Relaxed structures from a DFT study of Sc substituting for Al at the asymmetric 35.4° grain boundary (1 -4 1)/(-11 -4 5) (Σ27) in L12 Al3Sc

They can include metastable forms and reference structures, such as a clean host or a free molecule. Learned potentials proposed many of the starting structures, and made any amorphous part.

A form of the boundary (Al275Sc113), relaxed in r2SCAN:
388
Lattice="13.5538 0 0.0001 -6.1608 15.6828 0.0143 1.4862 -4.8114 32.5277" pbc="T T T"
Sc 6.777 0 0
Sc -1.836 10.471 0.035
Al -0.598 13.084 0.034
Al 0.607 4.484 0.44
Al -0.62 1.868 0.461
Al 1.845 7.107 0.48
Al 3.086 9.721 0.518
Al 4.322 12.338 0.533
Al 5.541 14.94 0.508
Al 4.31 1.175 0.905
Sc 5.54 3.781 0.906
Al 6.774 6.393 0.933
Sc 8.014 9.014 0.974
Al -4.313 11.64 0.985
Sc -3.064 14.247 0.972
Al 10.461 3.023 1.429
Al -1.847 5.65 1.401
Al -0.593 8.278 1.449
Al 9.222 0.431 1.485
Al 0.641 10.895 1.501
Al 1.872 13.517 1.503
Sc 1.827 2.311 1.91
Al 3.061 4.938 1.883
Sc 4.301 7.551 1.919
Al -5.563 15.376 1.929
Al 5.55 10.15 1.96
Sc 6.769 12.77 2.002
Al 9.259 6.84 2.349
Al 6.79 1.619 2.424
Al 8.008 4.194 2.353
Al -3.05 9.463 2.411
Al -1.831 12.077 2.448
Al -0.587 14.714 2.441
Sc 11.656 0.819 2.901
Al -0.654 3.439 2.868
Sc 0.578 6.06 2.857
Al 1.837 8.66 2.985
Sc 3.106 11.304 2.963
Al 4.29 13.916 2.996
Al 3.068 0.158 3.336
Al 4.328 2.752 3.268
Al 5.55 5.397 3.303
Al 6.793 7.979 3.362
Al 8.04 10.603 3.41
Al -4.303 13.222 3.396
Sc 10.482 4.672 3.751
Al -1.803 7.3 3.792
Sc -0.605 9.906 3.863
Al 0.662 12.532 3.928
Sc 8.002 -0.546 3.956
Al 9.235 2.067 3.999
Al 1.76 3.948 4.23
Al 0.496 1.224 4.335
Al 3.003 6.542 4.408
Al 4.342 9.056 4.381
Al 6.733 14.352 4.433
Al 5.525 11.705 4.454
Al 8.06 5.85 4.635
Sc 9.321 8.427 4.728
Sc 6.77 3.314 4.799
Sc -1.821 13.753 4.792
Al 5.562 0.695 4.976
Al -2.996 11.083 4.955
Al 1.864 10.266 5.247
Al 11.62 2.442 5.294
Al 10.461 -0.189 5.43
Al -0.702 4.886 5.405
Sc 2.917 1.865 5.541
Al 4.244 4.404 5.487
Al 2.989 12.954 5.516
Sc 5.678 6.827 5.804
Sc 0.438 7.514 5.794
Al 6.831 9.442 5.827
Sc 8.004 12.209 5.786
Al -4.335 14.825 5.775
Al 10.892 6.493 6.185
Al -0.469 11.662 6.191
Al 8.007 1.127 6.368
Sc 9.275 4.108 6.538
Al 0.357 2.737 6.605
Sc 1.906 5.01 6.845
Al 3.253 7.75 6.891
Sc 4.288 10.51 6.868
Al 5.484 13.163 6.862
Sc 12.937 0.062 7.037
Al 4.06 -0.099 7.057
Sc -1.661 9.096 7.084
Al 9.261 10.067 7.094
Al 8.487 7.23 7.227
Sc 5.164 2.695 7.467
Sc 0.318 14.328 7.502
Al 10.445 1.692 7.552
Sc -2.877 12.726 7.577
Al 1.317 9.636 7.656
Al 6.842 5.118 7.831
Sc 9.583 -0.942 8.138
Al 6.947 10.819 8.115
Al 2.213 12.198 8.061
Al 2.389 2.351 8.293
Sc -1.107 5.634 8.467
Al 1.357 7.03 8.63
Sc 6.04 8.058 8.671
Al -0.319 11.64 8.814
Sc 4.091 5.637 8.917
Al 7.653 13.347 8.943
Sc 7.748 2.323 8.98
Al 10.192 3.838 9.109
Sc 2.374 -0.443 9.324
Sc -0.771 2.572 9.281
Al -2.593 10.35 9.31
Al 5.151 0.722 9.387
Al 8.723 8.856 9.396
Al 1.414 4.479 9.696
Sc 4.978 12.136 9.657
Al 2.714 10.343 9.842
Al 7.501 -0.323 10.141
Al 10.127 1.235 10.096
Sc 8.68 6.078 10.141
Al -2.416 7.682 10.088
Sc 0.044 9.095 10.095
Al -1.222 13.844 10.181
Al 6.28 4.484 10.424
Al -3.635 12.494 10.469
Sc 3.836 3.01 10.663
Al 7.499 10.954 10.705
Sc 12.519 -0.115 10.82
Al 2.667 7.827 10.85
Al 1.368 1.596 10.898
Al 4.99 9.451 10.915
Al 9.985 -1.45 11.126
Al 0.085 6.469 11.111
Sc 1.361 12.69 11.107
Al 11.269 4.954 11.197
Al 8.782 3.418 11.419
Al -1.144 11.273 11.521
Al 6.343 1.888 11.576
Al 7.465 8.267 11.713
Al 3.823 0.373 11.761
Sc -3.62 9.799 11.796
Al 1.37 -1.09 11.949
Sc 5.09 6.738 11.899
Al 2.632 5.298 11.991
Al 6.258 13.072 12.097
Al 11.299 2.265 12.248
Sc 0.167 3.815 12.248
Al 3.798 11.602 12.252
Al 1.369 10.09 12.414
Sc 8.752 0.751 12.581
Al -1.141 8.592 12.605
Al 6.29 -0.788 12.664
Al 9.954 7.078 12.689
Al 7.535 5.586 12.83
Sc -2.34 13.434 12.928
Al 5.061 4.087 13.031
Al -4.816 11.971 13.095
Al 2.606 2.611 13.213
Al 0.101 1.099 13.347
Sc 6.281 10.449 13.264
Al 3.814 8.926 13.375
Al 11.222 -0.407 13.478
Sc 1.349 7.438 13.53
Al 8.736 -1.927 13.655
Al -1.109 5.946 13.685
Sc 10.006 4.421 13.821
Al 0.143 12.284 13.841
Al 7.54 2.928 14.005
Al -2.335 10.794 14.081
Sc 5.071 1.422 14.156
Al 8.721 9.267 14.23
Al 2.592 -0.061 14.333
Al 6.279 7.766 14.33
Sc 13.672 -1.566 14.483
Al 3.825 6.281 14.481
Al 5.038 12.622 14.645
Al 1.375 4.791 14.655
Al -1.09 3.283 14.793
Sc 2.585 11.106 14.83
Al 10 1.768 14.944
Al 0.124 9.617 15.004
Al 7.524 0.255 15.121
Sc -2.354 8.113 15.158
Al 5.065 -1.232 15.302
Al 8.745 6.597 15.291
Sc 6.287 5.105 15.447
Al -3.569 12.958 15.49
Al 3.834 3.614 15.628
Al 7.507 11.456 15.657
Sc 1.369 2.127 15.774
Al 5.039 9.94 15.796
Al 12.457 0.612 15.914
Al 2.581 8.452 15.958
Sc 9.981 -0.893 16.073
Al 0.12 6.952 16.119
Al 7.52 -2.391 16.266
Al -2.337 5.451 16.266
Al 8.76 3.949 16.413
Sc -1.102 11.794 16.459
Al 6.298 2.449 16.574
Al -3.578 10.289 16.618
Al 3.841 0.961 16.736
Sc 7.511 8.774 16.758
Al 1.372 -0.555 16.875
Al 5.046 7.287 16.904
Al 12.448 -2.057 17.042
Sc 2.593 5.797 17.085
Al 0.135 4.305 17.241
Al 3.815 12.134 17.23
Sc 11.234 2.788 17.374
Al 1.356 10.646 17.411
Al 8.755 1.284 17.528
Al -1.121 9.133 17.588
Sc 6.295 -0.205 17.702
Al 9.97 7.618 17.739
Al 3.841 -1.721 17.887
Al 7.504 6.11 17.877
Sc -4.792 12.468 18.049
Al 5.054 4.621 18.051
Al 2.6 3.136 18.202
Al 6.287 10.962 18.199
Al 0.159 1.634 18.302
Sc 3.808 9.479 18.376
Al 11.214 0.107 18.451
Al 1.34 7.974 18.527
Al 8.737 -1.383 18.691
Sc -1.127 6.48 18.711
Al 9.988 4.955 18.848
Al 0.144 12.828 18.877
Sc 7.531 3.463 19.002
Al -2.342 11.308 19.054
Al 5.066 1.975 19.157
Al 8.779 9.802 19.185
Sc 2.598 0.452 19.268
Al 6.274 8.29 19.319
Al 13.696 -1.07 19.437
Al 3.818 6.815 19.501
Sc 11.219 -2.533 19.604
Al 1.344 5.315 19.702
Al -1.075 3.823 19.843
Al 10.02 2.309 19.927
Al 2.59 11.69 19.869
Sc 0.127 10.151 19.951
Al 7.511 0.811 20.118
Al 5.081 -0.701 20.28
Sc 8.712 7.087 20.284
Al -2.42 8.637 20.285
Al 2.622 -2.171 20.435
Al 6.247 5.604 20.541
Sc 3.79 4.163 20.633
Al 7.509 11.992 20.583
Sc 12.499 1.102 20.736
Al 1.415 2.634 20.819
Al 5.056 10.528 20.771
Al 10.023 -0.371 21.011
Al 2.537 9.013 20.956
Al 0.098 7.483 21.113
Al -2.39 5.947 21.335
Sc 7.518 -1.788 21.425
Al 8.795 4.432 21.421
Al -1.105 12.351 21.406
Al 3.89 1.45 21.618
Al 7.512 9.306 21.634
Al 6.213 3.074 21.683
Sc -3.639 11.016 21.712
Al 1.38 -0.053 21.827
Sc 5.043 7.892 21.869
Al 12.515 -1.593 22.063
Al 2.6 6.417 22.109
Al 10.101 -2.943 22.351
Sc 8.836 1.806 22.437
Al 11.295 3.219 22.444
Sc 0.2 4.823 22.391
Al -1.248 9.666 22.436
Al 1.378 11.224 22.391
Al 6.166 0.558 22.69
Al 7.466 6.423 22.836
Sc 3.902 -1.235 22.875
Al 0.156 2.046 23.136
Al 3.728 10.179 23.145
Al 11.473 0.552 23.222
Sc 6.506 11.344 23.208
Sc 9.65 8.329 23.251
Al -1.312 7.063 23.423
Al 1.227 -2.446 23.589
Sc 4.789 5.264 23.615
Sc 1.132 8.578 23.552
Al 9.198 -0.739 23.718
Sc 2.839 2.843 23.861
Al 7.522 3.871 23.902
Sc 9.986 5.267 24.065
Al 6.49 8.55 24.239
Al 1.932 0.082 24.417
Sc -0.703 11.843 24.394
Al 6.666 -1.296 24.471
Al 2.037 5.783 24.701
Al 7.563 1.265 24.876
Sc 8.562 -3.426 25.03
Sc 11.757 -1.825 24.955
Al -1.565 9.21 24.98
Sc 3.715 8.206 25.065
Al 0.392 3.671 25.305
Al -0.381 0.835 25.438
Sc 10.54 1.806 25.448
Sc -4.058 10.839 25.495
Al 4.819 11.001 25.475
Al 5.626 3.152 25.641
Al 3.395 -2.262 25.67
Sc 4.592 0.391 25.664
Sc 6.973 5.892 25.687
Al 8.523 8.164 25.927
Sc -0.396 6.793 25.994
Al 0.873 9.774 26.164
Al 9.349 -0.761 26.341
Al -2.012 4.408 26.347
Sc 0.876 -1.307 26.746
Al 2.049 1.459 26.705
Sc 8.441 3.388 26.738
Sc 3.202 4.074 26.728
Al 13.215 -3.924 26.758
Al 5.891 -2.053 27.016
Al 4.636 6.497 27.046
Sc 5.962 9.037 26.991
Al 9.582 6.015 27.128
Al -1.581 11.09 27.102
Al -2.74 8.459 27.238
Al 7.016 0.635 27.285
Al 11.875 -0.182 27.577
Al 3.317 10.206 27.556
Sc 10.701 -2.852 27.74
Sc 2.11 7.588 27.733
Sc -0.442 2.474 27.804
Al 0.819 5.051 27.897
Al 2.147 -3.451 28.099
Al 3.355 -0.804 28.078
Al 5.876 4.359 28.124
Al 4.538 1.845 28.151
Al 8.384 9.678 28.197
Al 7.119 6.953 28.302
Al -0.355 8.834 28.533
Al 8.217 -1.631 28.604
Sc 0.877 11.447 28.576
Sc 9.484 0.995 28.669
Al 10.682 3.601 28.74
Sc -1.603 6.229 28.781
Al 13.182 -2.321 29.136
Al 0.839 0.298 29.122
Al 2.087 2.922 29.17
Al 3.33 5.504 29.229
Al 5.812 10.743 29.196
Al 4.551 8.149 29.264
Al 4.589 -3.014 29.536
Al 7.042 2.242 29.547
Sc 5.774 -0.403 29.569
Sc -2.777 10.082 29.631
Sc 8.302 4.841 29.675
Al 9.533 7.462 29.664
Al 9.466 -3.813 30.091
Al 10.711 -1.175 30.084
Al 11.929 1.438 30.121
Al 2.09 9.282 30.108
Al -0.38 4.061 30.183
Al 0.871 6.708 30.179
Sc 2.111 -1.869 30.53
Al 14.442 -4.474 30.603
Al 3.329 0.752 30.572
Sc 4.578 3.35 30.613
Al 5.818 5.963 30.649
Sc 7.053 8.59 30.622
Al 7.008 -2.616 31.029
Al 8.238 0.006 31.031
Al -0.342 10.47 31.047
Al 9.473 2.623 31.084
Al 10.727 5.251 31.132
Al -1.582 7.878 31.103
Al 13.193 -0.739 31.547
Sc 11.943 -3.346 31.56
Sc 0.865 1.887 31.558
Al 2.106 4.508 31.599
Sc 3.339 7.12 31.626
Al 4.57 9.726 31.627
Al 3.339 -4.039 32.024
Al 4.558 -1.437 31.999
Al 5.794 1.18 32.015
Al 7.035 3.794 32.052
Al 8.273 6.417 32.092
Al 9.499 9.033 32.071
Al 9.477 -2.183 32.498
Sc 10.715 0.43 32.497
Al -1.594 3.03 32.528
